Relaxed structures from a DFT study of pyridine adsorbed on bare GaN(10-10)

They can include metastable forms and reference structures, such as a clean host or a free molecule. Learned potentials proposed many of the starting structures, and made any amorphous part.

A slab (C5Ga48H5N49), relaxed in r2SCAN+rVV10 with the first 48 atoms held:
107
Lattice="10.8451 0 0 -4.9375 9.0948 0 0 0 30" pbc="T T F"
N 8.517 0.959 5
N 0.464 2.475 5
N 3.256 3.991 5
N 6.048 5.507 5
N -2.005 7.022 5
N 0.787 8.538 5
Ga 1.319 0.9 5.248
Ga 4.111 2.416 5.248
Ga 6.903 3.932 5.249
Ga -1.15 5.448 5.248
Ga 1.642 6.963 5.248
Ga 4.434 8.479 5.248
Ga 6.825 0.746 5.797
Ga -1.228 2.262 5.797
Ga 1.564 3.777 5.797
Ga 4.356 5.293 5.797
Ga -3.697 6.809 5.797
Ga -0.904 8.325 5.797
N 3.105 0.939 5.881
N 5.897 2.455 5.882
N -2.155 3.97 5.882
N 0.637 5.486 5.881
N 3.429 7.002 5.881
N -4.624 8.518 5.881
N 7.118 0.207 7.729
N -0.935 1.723 7.729
N 1.857 3.238 7.729
N 4.649 4.754 7.729
N -3.404 6.27 7.729
N -0.612 7.786 7.729
Ga -0.011 0.02 7.779
Ga 2.781 1.536 7.779
Ga 5.574 3.052 7.779
Ga -2.48 4.567 7.779
Ga 0.313 6.083 7.779
Ga 3.105 7.599 7.779
N 1.699 0.199 8.649
Ga 8.215 1.515 8.622
N 4.491 1.715 8.649
Ga 0.163 3.03 8.622
N 7.283 3.232 8.65
Ga 2.955 4.546 8.622
N -0.769 4.747 8.649
Ga 5.747 6.062 8.622
N 2.023 6.262 8.649
Ga -2.306 7.577 8.622
N 4.815 7.778 8.649
Ga 0.486 9.093 8.622
Ga 1.399 0.754 10.507
N 8.515 0.953 10.477
Ga 4.191 2.269 10.508
N 0.466 2.472 10.478
Ga 6.976 3.794 10.508
N 3.263 3.989 10.477
Ga -1.074 5.308 10.505
N 6.056 5.513 10.485
Ga 1.718 6.826 10.507
N -2.003 7.019 10.479
Ga 4.514 8.332 10.508
N 0.778 8.535 10.485
Ga 6.803 0.775 11.342
Ga 9.596 2.292 11.335
Ga 1.551 3.812 11.336
Ga 4.344 5.328 11.342
N 3.094 0.964 11.394
N 5.885 2.482 11.406
N -2.17 3.996 11.398
N 0.623 5.513 11.398
Ga -3.698 6.847 11.376
N 3.413 7.027 11.406
Ga -0.936 8.347 11.376
N 6.206 8.541 11.394
N 7.13 0.182 13.242
N 9.917 1.692 13.227
N 1.88 3.216 13.227
N 4.663 4.731 13.242
Ga 2.791 1.491 13.315
Ga 5.586 3.021 13.338
Ga 8.372 4.545 13.315
Ga 0.328 6.066 13.315
N -3.379 6.261 13.258
Ga 3.124 7.572 13.338
N -0.617 7.76 13.258
Ga -4.915 9.082 13.315
Ga 0.093 3.159 13.834
Ga 5.337 0.138 13.861
Ga 8.133 1.665 13.858
Ga 2.874 4.697 13.858
Ga 5.677 6.21 13.861
N 1.687 0.223 14.124
N 4.484 1.715 14.137
N 7.283 3.24 14.143
N -0.762 4.733 14.111
N 2.016 6.268 14.143
Ga -2.366 7.689 14.095
N 4.82 7.785 14.137
H -1.171 5.505 15.957
N -2.167 7.306 16.116
H -3.152 9.082 16.361
C -1.578 6.231 16.666
C -2.7 8.255 16.905
C -1.507 6.076 18.04
C -2.661 8.156 18.284
H -1.025 5.197 18.448
C -2.055 7.049 18.863
H -3.101 8.939 18.887
H -2.011 6.948 19.941

A slab (C5Ga48H5N49), relaxed in r2SCAN+rVV10 with the first 48 atoms held:
107
Lattice="10.8451 0 0 -4.9375 9.0948 0 0 0 30" pbc="T T F"
N 8.517 0.959 5
N 0.464 2.475 5
N 3.256 3.991 5
N 6.048 5.507 5
N -2.005 7.022 5
N 0.787 8.538 5
Ga 1.319 0.9 5.248
Ga 4.111 2.416 5.248
Ga 6.903 3.932 5.249
Ga -1.15 5.448 5.248
Ga 1.642 6.963 5.248
Ga 4.434 8.479 5.248
Ga 6.825 0.746 5.797
Ga -1.228 2.262 5.797
Ga 1.564 3.777 5.797
Ga 4.356 5.293 5.797
Ga -3.697 6.809 5.797
Ga -0.904 8.325 5.797
N 3.105 0.939 5.881
N 5.897 2.455 5.882
N -2.155 3.97 5.882
N 0.637 5.486 5.881
N 3.429 7.002 5.881
N -4.624 8.518 5.881
N 7.118 0.207 7.729
N -0.935 1.723 7.729
N 1.857 3.238 7.729
N 4.649 4.754 7.729
N -3.404 6.27 7.729
N -0.612 7.786 7.729
Ga -0.011 0.02 7.779
Ga 2.781 1.536 7.779
Ga 5.574 3.052 7.779
Ga -2.48 4.567 7.779
Ga 0.313 6.083 7.779
Ga 3.105 7.599 7.779
N 1.699 0.199 8.649
Ga 8.215 1.515 8.622
N 4.491 1.715 8.649
Ga 0.163 3.03 8.622
N 7.283 3.232 8.65
Ga 2.955 4.546 8.622
N -0.769 4.747 8.649
Ga 5.747 6.062 8.622
N 2.023 6.262 8.649
Ga -2.306 7.577 8.622
N 4.815 7.778 8.649
Ga 0.486 9.093 8.622
Ga 1.394 0.761 10.505
N 8.524 0.965 10.485
Ga 4.187 2.279 10.507
N 0.465 2.472 10.479
Ga 6.982 3.785 10.509
N 3.247 3.987 10.484
Ga -1.07 5.301 10.507
N 6.046 5.5 10.477
Ga 1.722 6.817 10.508
N -2.003 7.019 10.478
Ga 4.508 8.341 10.507
N 0.794 8.536 10.477
Ga 6.812 0.781 11.342
Ga 4.334 5.323 11.342
Ga 7.127 6.84 11.336
Ga -0.919 8.36 11.335
N 3.092 0.965 11.398
Ga -1.229 2.3 11.377
N 5.881 2.479 11.406
Ga 1.533 3.799 11.376
N 8.675 3.994 11.394
N 0.625 5.511 11.394
N 3.416 7.029 11.406
N -4.639 8.544 11.398
N 7.131 0.183 13.242
N 4.661 4.73 13.242
N 7.447 6.239 13.228
N -0.59 7.764 13.227
Ga 2.796 1.519 13.315
N -0.91 1.714 13.259
Ga 5.592 3.024 13.338
N 1.851 3.213 13.257
Ga -2.447 4.535 13.316
Ga 0.322 6.038 13.314
Ga 3.117 7.568 13.339
Ga 5.902 9.092 13.315
Ga -2.376 7.707 13.834
Ga 5.342 0.15 13.858
Ga 8.145 1.663 13.862
Ga 2.868 4.685 13.861
Ga 5.664 6.212 13.858
N 1.706 0.186 14.111
N 4.484 1.72 14.144
Ga 0.102 3.141 14.095
N 7.288 3.237 14.137
N -0.782 4.77 14.125
N 2.015 6.262 14.137
N 4.814 7.787 14.144
H 1.281 0.95 15.958
N 0.329 2.774 16.117
H -0.607 4.577 16.361
C 0.908 1.693 16.666
C -0.158 3.748 16.905
C 1.016 1.559 18.04
C -0.078 3.671 18.283
H 1.489 0.675 18.448
C 0.519 2.559 18.862
H -0.478 4.475 18.886
H 0.594 2.475 19.94

A slab (C5Ga48H5N49), relaxed in r2SCAN+rVV10 with the first 48 atoms held:
107
Lattice="10.8451 0 0 -4.9375 9.0948 0 0 0 30" pbc="T T F"
N 8.517 0.959 5
N 0.464 2.475 5
N 3.256 3.991 5
N 6.048 5.507 5
N -2.005 7.022 5
N 0.787 8.538 5
Ga 1.319 0.9 5.248
Ga 4.111 2.416 5.248
Ga 6.903 3.932 5.249
Ga -1.15 5.448 5.248
Ga 1.642 6.963 5.248
Ga 4.434 8.479 5.248
Ga 6.825 0.746 5.797
Ga -1.228 2.262 5.797
Ga 1.564 3.777 5.797
Ga 4.356 5.293 5.797
Ga -3.697 6.809 5.797
Ga -0.904 8.325 5.797
N 3.105 0.939 5.881
N 5.897 2.455 5.882
N -2.155 3.97 5.882
N 0.637 5.486 5.881
N 3.429 7.002 5.881
N -4.624 8.518 5.881
N 7.118 0.207 7.729
N -0.935 1.723 7.729
N 1.857 3.238 7.729
N 4.649 4.754 7.729
N -3.404 6.27 7.729
N -0.612 7.786 7.729
Ga -0.011 0.02 7.779
Ga 2.781 1.536 7.779
Ga 5.574 3.052 7.779
Ga -2.48 4.567 7.779
Ga 0.313 6.083 7.779
Ga 3.105 7.599 7.779
N 1.699 0.199 8.649
Ga 8.215 1.515 8.622
N 4.491 1.715 8.649
Ga 0.163 3.03 8.622
N 7.283 3.232 8.65
Ga 2.955 4.546 8.622
N -0.769 4.747 8.649
Ga 5.747 6.062 8.622
N 2.023 6.262 8.649
Ga -2.306 7.577 8.622
N 4.815 7.778 8.649
Ga 0.486 9.093 8.622
Ga 1.398 0.753 10.507
N 8.515 0.953 10.477
Ga 4.191 2.27 10.508
N 0.465 2.472 10.478
Ga 6.977 3.794 10.508
N 3.263 3.989 10.477
Ga -1.075 5.308 10.505
N 6.056 5.513 10.485
Ga 1.718 6.827 10.506
N -2.003 7.019 10.479
Ga 4.514 8.332 10.508
N 0.779 8.535 10.484
Ga 6.803 0.776 11.342
Ga 9.596 2.293 11.336
Ga 1.551 3.812 11.335
Ga 4.344 5.328 11.343
N 3.094 0.964 11.393
N 5.885 2.482 11.406
N -2.17 3.997 11.399
N 0.623 5.512 11.397
Ga -3.697 6.848 11.377
N 3.413 7.027 11.406
Ga -0.935 8.347 11.375
N 6.206 8.541 11.394
N 7.13 0.183 13.242
N 9.916 1.692 13.228
N 1.879 3.216 13.227
N 4.663 4.731 13.243
Ga 2.791 1.491 13.314
Ga 5.586 3.02 13.339
Ga 8.372 4.545 13.318
Ga 0.328 6.066 13.313
N -3.378 6.262 13.262
Ga 3.124 7.572 13.338
N -0.617 7.761 13.254
Ga -4.916 9.082 13.315
Ga 0.093 3.159 13.834
Ga 5.337 0.138 13.86
Ga 8.133 1.664 13.858
Ga 2.874 4.697 13.858
Ga 5.677 6.211 13.863
N 1.687 0.222 14.124
N 4.484 1.714 14.137
N 7.283 3.239 14.144
N -0.761 4.734 14.112
N 2.015 6.268 14.144
Ga -2.364 7.69 14.095
N 4.819 7.785 14.136
H -1.127 5.531 15.959
N -2.1 7.344 16.116
H 1.887 0.044 16.358
C -1.486 6.283 16.665
C -2.575 8.326 16.902
C -1.329 6.176 18.037
C -2.448 8.276 18.278
H -0.828 5.309 18.445
C -1.814 7.185 18.857
H -2.84 9.086 18.879
H -1.7 7.123 19.932

A slab (C5Ga48H5N49), relaxed in r2SCAN+rVV10 with the first 48 atoms held:
107
Lattice="10.8451 0 0 -4.9375 9.0948 0 0 0 30" pbc="T T F"
N 8.517 0.959 5
N 0.464 2.475 5
N 3.256 3.991 5
N 6.048 5.507 5
N -2.005 7.022 5
N 0.787 8.538 5
Ga 1.319 0.9 5.248
Ga 4.111 2.416 5.248
Ga 6.903 3.932 5.249
Ga -1.15 5.448 5.248
Ga 1.642 6.963 5.248
Ga 4.434 8.479 5.248
Ga 6.825 0.746 5.797
Ga -1.228 2.262 5.797
Ga 1.564 3.777 5.797
Ga 4.356 5.293 5.797
Ga -3.697 6.809 5.797
Ga -0.904 8.325 5.797
N 3.105 0.939 5.881
N 5.897 2.455 5.882
N -2.155 3.97 5.882
N 0.637 5.486 5.881
N 3.429 7.002 5.881
N -4.624 8.518 5.881
N 7.118 0.207 7.729
N -0.935 1.723 7.729
N 1.857 3.238 7.729
N 4.649 4.754 7.729
N -3.404 6.27 7.729
N -0.612 7.786 7.729
Ga -0.011 0.02 7.779
Ga 2.781 1.536 7.779
Ga 5.574 3.052 7.779
Ga -2.48 4.567 7.779
Ga 0.313 6.083 7.779
Ga 3.105 7.599 7.779
N 1.699 0.199 8.649
Ga 8.215 1.515 8.622
N 4.491 1.715 8.649
Ga 0.163 3.03 8.622
N 7.283 3.232 8.65
Ga 2.955 4.546 8.622
N -0.769 4.747 8.649
Ga 5.747 6.062 8.622
N 2.023 6.262 8.649
Ga -2.306 7.577 8.622
N 4.815 7.778 8.649
Ga 0.486 9.093 8.622
Ga 1.392 0.762 10.506
N 8.523 0.957 10.477
Ga 4.187 2.277 10.505
N 0.471 2.48 10.484
Ga 6.979 3.795 10.508
N 3.258 3.988 10.479
Ga -1.071 5.301 10.508
N 6.039 5.503 10.485
Ga 1.722 6.817 10.507
N -2.007 7.016 10.477
Ga 4.514 8.333 10.508
N 0.789 8.535 10.478
Ga 6.811 0.781 11.336
Ga -1.241 2.296 11.342
Ga 7.126 6.839 11.342
Ga -0.926 8.355 11.335
N 3.091 0.964 11.397
N 5.884 2.481 11.399
Ga 1.563 3.816 11.375
N 8.674 3.995 11.406
Ga 4.325 5.315 11.377
N 0.622 5.51 11.394
N 3.417 7.027 11.394
N -4.637 8.545 11.406
N 7.14 0.185 13.228
N -0.922 1.699 13.242
N 7.453 6.246 13.242
N -0.605 7.755 13.227
Ga 2.787 1.513 13.313
Ga 5.589 3.034 13.318
N 1.881 3.229 13.256
Ga -2.46 4.54 13.339
N 4.643 4.728 13.26
Ga 0.346 6.051 13.315
Ga 3.115 7.554 13.315
Ga 5.909 9.084 13.338
Ga 5.353 0.127 13.834
Ga 8.135 1.665 13.858
Ga 0.092 3.178 13.861
Ga 5.66 6.201 13.862
Ga -2.389 7.728 13.858
N 1.699 0.208 14.144
N 4.498 1.701 14.111
N 7.277 3.236 14.144
Ga 2.893 4.656 14.095
N -0.764 4.753 14.137
N 2.011 6.286 14.124
N 4.807 7.778 14.137
H 4.002 2.428 15.957
N 3.068 4.261 16.117
H 2.143 6.069 16.361
C 3.602 3.157 16.666
C 2.555 5.221 16.905
C 3.634 2.983 18.039
C 2.562 5.106 18.283
H 4.068 2.079 18.447
C 3.108 3.968 18.861
H 2.14 5.899 18.886
H 3.122 3.852 19.938

A slab (C5Ga48H5N49), relaxed in r2SCAN+rVV10 with the first 48 atoms held:
107
Lattice="10.8451 0 0 -4.9375 9.0948 0 0 0 30" pbc="T T F"
N 8.517 0.959 5
N 0.464 2.475 5
N 3.256 3.991 5
N 6.048 5.507 5
N -2.005 7.022 5
N 0.787 8.538 5
Ga 1.319 0.9 5.248
Ga 4.111 2.416 5.248
Ga 6.903 3.932 5.249
Ga -1.15 5.448 5.248
Ga 1.642 6.963 5.248
Ga 4.434 8.479 5.248
Ga 6.825 0.746 5.797
Ga -1.228 2.262 5.797
Ga 1.564 3.777 5.797
Ga 4.356 5.293 5.797
Ga -3.697 6.809 5.797
Ga -0.904 8.325 5.797
N 3.105 0.939 5.881
N 5.897 2.455 5.882
N -2.155 3.97 5.882
N 0.637 5.486 5.881
N 3.429 7.002 5.881
N -4.624 8.518 5.881
N 7.118 0.207 7.729
N -0.935 1.723 7.729
N 1.857 3.238 7.729
N 4.649 4.754 7.729
N -3.404 6.27 7.729
N -0.612 7.786 7.729
Ga -0.011 0.02 7.779
Ga 2.781 1.536 7.779
Ga 5.574 3.052 7.779
Ga -2.48 4.567 7.779
Ga 0.313 6.083 7.779
Ga 3.105 7.599 7.779
N 1.699 0.199 8.649
Ga 8.215 1.515 8.622
N 4.491 1.715 8.649
Ga 0.163 3.03 8.622
N 7.283 3.232 8.65
Ga 2.955 4.546 8.622
N -0.769 4.747 8.649
Ga 5.747 6.062 8.622
N 2.023 6.262 8.649
Ga -2.306 7.577 8.622
N 4.815 7.778 8.649
Ga 0.486 9.093 8.622
Ga 1.404 0.762 10.515
N 8.515 0.957 10.475
Ga 4.19 2.274 10.512
N 0.481 2.482 10.492
Ga 6.97 3.79 10.513
N 3.264 3.988 10.478
Ga -1.092 5.301 10.48
N 6.039 5.506 10.491
Ga 1.719 6.832 10.481
N -1.993 7.033 10.488
Ga 4.514 8.338 10.501
N 0.787 8.54 10.478
Ga -1.239 2.295 11.334
N 0.632 5.487 11.325
Ga -3.711 6.843 11.342
Ga 6.79 0.792 11.359
N 3.089 0.985 11.423
N 5.873 2.494 11.416
Ga 1.592 3.794 11.392
N 8.673 3.995 11.396
Ga 4.333 5.293 11.391
N 3.411 7.007 11.386
Ga -0.913 8.391 11.379
N -4.637 8.543 11.398
Ga 0.219 6.041 13.12
N 7.148 0.214 13.196
N -0.902 1.704 13.233
N -3.386 6.248 13.243
Ga 3.15 7.632 13.225
N -0.602 7.775 13.246
N 1.935 3.252 13.315
Ga 8.373 4.532 13.328
N 4.634 4.716 13.292
Ga -4.923 9.087 13.326
Ga 2.857 1.503 13.388
Ga 5.572 2.977 13.375
Ga 8.148 1.674 13.838
Ga 0.124 3.169 13.849
Ga 5.671 6.191 13.859
Ga -2.384 7.736 13.867
N 1.912 6.33 13.973
N 1.695 0.21 14.146
N 7.285 3.237 14.148
N -0.753 4.744 14.083
N 4.806 7.77 14.102
Ga 5.46 0.006 14.153
N 4.55 1.63 14.198
Ga 2.94 4.659 14.221
C 1.52 6.484 15.385
H 0.486 6.144 15.519
N 1.512 7.933 15.688
C 2.454 5.543 16.165
C 2.477 8.379 16.439
H 7.45 0.364 16.592
H 1.946 4.737 16.701
C 3.44 6.213 16.962
C 3.465 7.572 17.075
H 4.169 5.618 17.505
H 4.225 8.071 17.66
